Relaxed structures: amorphous Co43Fe27B22Al8

A learned potential made each cell by melting and quenching, and DFT then relaxed it at 0 K.

A cell of the glass, with its volume free (Al8B22Co42Fe27), relaxed in r2SCAN:
99
Lattice="10.0169 0 0 0 10.0169 0 0 0 10.0169" pbc="T T T"
Co 2.746 0.018 0.009
Fe 7.627 0.761 0.147
Co 7.223 5.535 0.053
Co 3.1 7.473 0.066
B 6.144 9.021 0.082
Fe 9.162 2.502 0.534
Fe 5.427 4.046 0.559
Co 8.05 8.427 0.591
Co 9.381 6.133 0.669
B 4.401 9.031 0.808
Co 5.526 7.266 0.865
Fe 3.816 2.491 1.112
Fe 1.456 2.028 1.28
Fe 1.586 6.171 1.314
Co 9.929 0.004 1.438
B 9.924 7.948 1.718
Fe 4.021 5.753 1.765
Co 6.829 2.144 1.863
Co 0.056 4.188 1.929
B 6.033 5.412 1.855
Co 2.024 8.55 1.967
B 8.134 0.53 2.131
Fe 6.109 9.658 2.1
Co 3.661 0.38 2.213
Co 2.594 4.093 2.289
Fe 7.787 4.373 2.314
Al 7.422 6.946 2.34
Fe 4.259 8.138 2.809
B 5.177 1.533 3.018
Co 9.259 2.062 3.011
Co 5.366 3.707 3.071
Fe 9.781 6.454 3.134
Co 1.457 0.649 3.207
B 1.141 3.031 3.226
Fe 8.586 8.805 3.197
B 0.584 8.748 3.275
B 1.158 4.976 3.354
Fe 5.429 6.074 3.732
Co 2.603 6.395 3.659
Co 3.369 2.364 3.809
B 7.459 2.85 3.76
Co 7.24 0.753 3.923
B 3.805 4.695 3.893
Fe 9.502 4.231 4.485
Al 6.248 8.433 4.521
Co 4.532 0.198 4.556
Fe 2.393 8.798 4.584
Co 7.986 6.53 4.692
B 4.056 7.37 4.728
B 0.877 5.862 4.849
Fe 9.809 0.165 4.886
B 2.505 0.851 4.935
Co 1.015 2.199 4.975
Co 2.163 4.269 5.003
Fe 7.017 4.435 5.05
Fe 5.745 2.192 5.069
Co 0.283 7.789 5.109
B 8.434 8.62 5.17
Fe 8.593 2.302 5.488
Co 4.635 4.191 5.716
Fe 2.388 6.548 6.138
Al 5.592 6.393 6.198
B 3.228 0.127 6.323
Al 7.447 0.317 6.268
Co 3.191 2.204 6.341
Co 4.102 8.403 6.339
B 8.705 4.141 6.476
Co 9.832 5.877 6.582
Co 7.593 7.754 6.62
Co 5.188 0.582 7.049
Fe 1.178 1.024 7.037
Co 6.818 2.974 7.012
Co 0.643 3.433 6.972
B 5.889 8.589 7.027
Co 9.612 9.116 7.153
Fe 2.863 4.384 7.386
Co 7.483 5.389 7.38
Al 2.115 8.682 7.805
Co 8.776 1.527 8.009
B 3.426 0.704 8.081
Co 3.817 6.627 8.051
Fe 4.734 2.708 8.196
B 6.677 1.398 8.262
Co 5.41 4.902 8.286
Co 7.098 9.427 8.389
Al 1.329 6.124 8.6
Co 6.229 7.144 8.627
Al 8.716 7.166 8.581
Al 9.143 4.373 8.727
Co 4.58 8.869 8.726
B 0.451 2.476 8.786
Co 2.525 2.315 8.927
B 8.997 9.455 9.124
Fe 0.655 0.521 9.281
Fe 7.104 3.091 9.396
Co 3.36 4.824 9.692
Fe 5.143 0.921 9.824
Fe 0.617 8.211 9.844
Co 1.179 4.058 9.908

A cell of the glass, with its volume free (Al8B22Co44Fe27), relaxed in r2SCAN:
101
Lattice="10.0756 0 0 0 10.0756 0 0 0 10.0756" pbc="T T T"
Fe 0.408 0.691 0.068
Fe 7.142 5.139 0.094
Al 8.156 9.064 0.107
B 7.361 1.305 0.228
Fe 3.12 7.513 0.334
Co 0.564 8.179 0.268
Co 8.917 2.644 0.413
Al 0.973 3.853 0.642
B 6.981 7.199 0.574
B 2.085 9.472 0.66
B 3.114 3.439 0.812
Fe 4.483 5.158 0.793
B 0.659 6.171 0.821
Co 6.017 0.094 1.15
Co 2.51 1.473 1.151
Co 8.822 6.701 1.342
Co 5.238 7.851 1.33
B 6.098 3.942 1.405
B 4.408 1.131 1.694
Co 2.418 5.676 1.728
Fe 8.702 0.516 1.827
Co 6.875 2.201 1.921
B 9.452 8.58 1.906
Fe 8.279 4.242 1.984
Co 4.434 3.052 2.175
Co 3.614 9.449 2.241
Fe 6.396 5.951 2.359
Co 7.431 8.407 2.381
Co 0.952 9.81 2.374
Al 0.086 2.256 2.574
Co 0.95 7.373 2.64
Co 2.185 3.523 2.668
B 7.018 0.341 2.897
Co 0.275 5.105 2.865
B 5.573 9.107 3.021
B 3.803 4.798 3.08
Fe 3.84 7.075 3.073
Co 5.296 1.182 3.546
Al 2.629 1.203 3.588
Fe 6.168 3.729 3.585
Co 8.444 6.461 3.766
Al 9.243 8.982 4.096
Co 8.435 4.024 4.282
Fe 7.913 1.741 4.353
Fe 6.27 7.389 4.431
Co 2.062 8.593 4.356
Fe 2.233 5.588 4.454
Co 0.954 3.312 4.591
Co 3.536 3.314 4.648
Co 4.924 5.363 4.642
Co 6.902 9.549 4.624
B 6.944 5.359 4.781
Fe 4.367 9.404 4.823
Fe 0.307 1.084 4.886
B 10.029 4.977 4.908
B 5.34 2.653 5.096
Co 0.25 6.917 5.108
B 4.171 1.409 5.322
Co 4.054 7.274 5.585
Fe 2.463 0.637 6.064
Co 6.075 1.12 6.053
Co 6.544 3.811 6.162
Co 8.295 7.936 6.241
Co 0.626 9.019 6.215
Fe 8.377 0.268 6.349
Fe 8.437 5.526 6.3
Co 9.294 2.965 6.353
B 2.876 8.805 6.43
Fe 2.023 2.915 6.594
Co 2.037 6.998 6.634
Co 0.939 4.953 6.661
Al 3.663 4.999 6.723
Co 6.038 6.295 6.657
Co 6.046 8.717 6.726
B 7.478 2.172 6.891
Co 4.319 2.52 7.113
Co 0.59 1.002 7.353
Fe 4.261 0.062 7.497
B 9.48 4.594 7.8
Al 10.041 6.963 7.821
B 6.988 5.312 8.049
Co 3.922 7.661 7.99
B 7.564 9.233 7.979
Co 7.838 3.577 8.318
Co 9.516 9.184 8.279
Fe 1.921 9.003 8.413
Fe 6.336 1.065 8.499
Al 8.728 1.352 8.542
Co 0.492 3.09 8.53
Co 5.353 4.177 8.476
Fe 7.758 7.185 8.577
Fe 2.467 1.413 8.758
Fe 2.955 3.813 8.935
B 3.854 5.719 8.915
Fe 1.815 5.907 9.008
Co 5.902 8.804 9.119
Co 5.574 6.55 9.207
Co 9.439 5.179 9.643
Fe 4.008 9.842 9.937
Fe 4.785 2.237 9.952
B 6.859 3.058 10.053

A cell of the glass, with its volume free (Al8B22Co42Fe27), relaxed in r2SCAN:
99
Lattice="10.0187 0 0 0 10.0187 0 0 0 10.0187" pbc="T T T"
Co 0.881 1.434 0.026
B 9.307 3.014 0.217
Co 3.627 1.407 0.265
Co 9.557 9.269 0.391
Co 3.921 9.147 0.636
Al 6.297 0.841 0.79
B 2.173 0.124 0.92
Fe 7.147 8.357 0.913
Co 9.259 5.136 1.06
Co 5.229 7.195 1.119
Co 7.435 3.405 1.263
Fe 1.733 5.266 1.264
Co 5.129 2.938 1.411
Fe 8.787 1.418 1.453
Co 1.683 8.199 1.48
Fe 2.526 2.866 1.611
Co 9.077 7.32 1.629
Co 0.254 3.283 1.956
Al 4.173 4.972 2.01
Al 7.059 5.887 2.202
Fe 0.825 0.578 2.344
B 3.971 8.266 2.469
B 0.058 8.756 2.619
Fe 3.331 0.241 2.718
Co 5.708 9.558 2.725
Co 8.238 9.615 2.702
B 5.022 1.532 2.795
Co 2.805 6.671 2.874
Co 7.01 1.817 3.054
Fe 0.219 5.889 3.192
Co 8.356 4.211 3.327
B 1.388 2.349 3.361
Co 5.149 6.817 3.409
Co 5.762 3.767 3.587
Co 9.349 2.117 3.823
Co 1.919 4.276 3.775
Co 3.491 2.368 3.91
Fe 1.745 8.552 3.939
B 1.84 0.824 4.061
Co 9.203 7.914 4.147
Al 6.955 7.964 4.288
B 1.85 6.232 4.483
Fe 3.975 5.256 4.649
B 8.675 5.969 4.633
Fe 4.552 8.786 4.634
Co 0.081 0.112 4.784
Fe 7.685 0.367 4.879
Fe 5.382 1.238 4.876
Co 6.708 5.42 4.856
Co 7.521 3.009 5.265
Co 9.878 4.214 5.29
Co 3.022 0.199 5.439
Co 1.485 2.296 5.451
B 3.057 3.623 5.461
Fe 2.973 7.433 5.733
B 9.441 1.872 5.813
Fe 0.35 6.911 5.776
Fe 5.131 3.579 5.993
B 9.166 8.74 5.964
B 3.636 1.985 6.057
B 8.282 5.025 6.1
Fe 5.377 6.884 6.101
Co 1.945 5.175 6.177
Co 6.202 9.178 6.484
Fe 7.868 7.149 6.625
B 4.644 0.498 6.708
Fe 1.256 9.293 6.687
Co 8.883 0.356 7.014
Al 6.711 1.54 7.051
B 0.841 3.895 7.247
Fe 8.739 3.222 7.321
Co 2.868 3.339 7.436
Fe 6.687 4.929 7.394
Co 3.955 5.676 7.579
Fe 3.974 8.599 7.624
Co 0.651 1.908 7.671
Co 9.685 5.528 7.66
Fe 1.855 7.105 7.763
Fe 2.816 0.809 7.901
Fe 9.653 8.136 8.021
B 4.81 3.935 8.091
B 2.029 5.146 8.361
Co 5.989 7.212 8.415
B 0.071 0.17 8.605
B 4.187 2.347 8.607
Al 7.445 9.227 8.587
Co 5.248 0.488 8.65
Fe 8.33 1.549 9.14
Fe 6.144 2.814 9.134
B 2.347 2.483 9.204
Co 8.115 4.31 9.221
Co 1.798 9.053 9.18
Co 8.128 6.756 9.285
Co 0.843 3.869 9.362
B 5.397 8.654 9.52
Co 3.47 4.122 9.709
Al 3.335 6.843 9.744
Al 5.76 5.209 9.806
Fe 0.602 6.737 9.77

A cell of the glass, with its volume free (Al8B22Co44Fe27), relaxed in r2SCAN:
101
Lattice="10.0931 0 0 0 10.0931 0 0 0 10.0931" pbc="T T T"
Co 9.447 1.55 0.026
B 7.277 4.307 0.026
Fe 5.538 5.646 0.443
Co 3.455 9.944 0.383
Fe 0.918 3.227 0.601
Co 4.971 1.557 0.661
Co 7.239 7.845 0.747
Fe 3.141 3.909 0.873
Fe 4.601 8.129 0.991
B 3.004 1.758 1.141
Fe 1.244 0.517 1.247
B 1.869 6.793 1.179
Co 8.54 3.375 1.328
Co 6.108 3.506 1.354
B 9.744 4.975 1.366
Co 8.731 9.502 1.39
Co 9.937 7.123 1.575
Co 7.682 5.597 1.719
Al 7.304 1.302 1.762
B 4.562 4.501 2.022
Co 3.66 6.274 2.057
B 6.014 6.987 2.073
Fe 1.511 5.185 2.395
Fe 2.253 8.399 2.419
B 0.222 9.187 2.489
Co 6.181 9.359 2.469
Co 9.693 1.671 2.634
B 0.071 3.627 2.557
Co 3.627 0.269 2.706
Co 1.947 2.478 2.678
Al 4.665 2.37 2.851
Fe 7.971 7.685 3.123
Fe 5.713 5.318 3.339
Co 9.47 5.372 3.443
Fe 7.376 3.374 3.453
Fe 3.305 4.281 3.672
Fe 4.906 7.643 3.681
Co 8.769 9.957 3.815
Fe 1.279 0.382 3.901
B 7.597 5.533 3.87
Co 0.328 7.773 3.933
B 5.065 9.638 4.133
Fe 6.669 1.098 4.28
Co 0.759 3.579 4.457
Al 2.677 6.721 4.514
Co 3.111 9.227 4.747
Co 3.007 1.894 4.8
B 6.387 6.579 4.929
Co 5.06 3.169 4.975
Fe 6.795 8.706 5.111
Co 8.725 2.533 5.198
B 8.922 8.512 5.16
Co 8.422 6.638 5.281
B 9.178 4.649 5.409
Co 4.689 5.538 5.529
Co 6.987 4.589 5.605
Co 0.659 5.998 5.647
Fe 4.944 0.61 5.905
Co 0.655 9.141 5.905
Al 2.523 4.3 6.036
Fe 4.611 7.915 6.124
Al 0.817 1.701 6.156
Al 8.337 0.325 6.276
B 2.471 8.216 6.394
Co 6.589 2.288 6.65
Fe 2.637 0.175 6.819
B 8.386 3.794 6.813
B 5.396 3.894 6.78
Co 0.278 3.839 6.95
Co 6.7 6.68 7.01
Co 3.799 2.556 7.088
Co 2.829 6.416 7.078
Co 8.672 8.211 7.147
Co 6.219 9.184 7.438
Co 9.091 5.849 7.494
B 1.107 5.536 7.588
Co 8.802 2.077 7.784
Fe 0.917 7.634 7.801
Fe 4.78 5.464 7.891
B 6.813 0.886 7.99
Co 6.944 4.296 8.103
Fe 0.522 0.24 8.217
Co 3.6 8.51 8.313
Fe 4.594 0.763 8.394
B 0.669 2.504 8.534
Co 2.184 4.145 8.554
B 7.339 8.144 8.736
B 2.43 10.008 8.847
Co 5.466 7.437 8.949
Co 8.219 9.968 8.94
Co 2.502 1.851 9.24
Al 4.775 3.342 9.152
Fe 9.234 4.016 9.174
Fe 7.685 6.16 9.312
Fe 7.05 2.23 9.491
Co 9.307 7.878 9.477
Al 3.178 6.324 9.58
Fe 0.67 5.849 9.769
Co 6.075 9.725 9.914
Fe 1.592 8.423 10.012
B 9.978 9.666 10.023
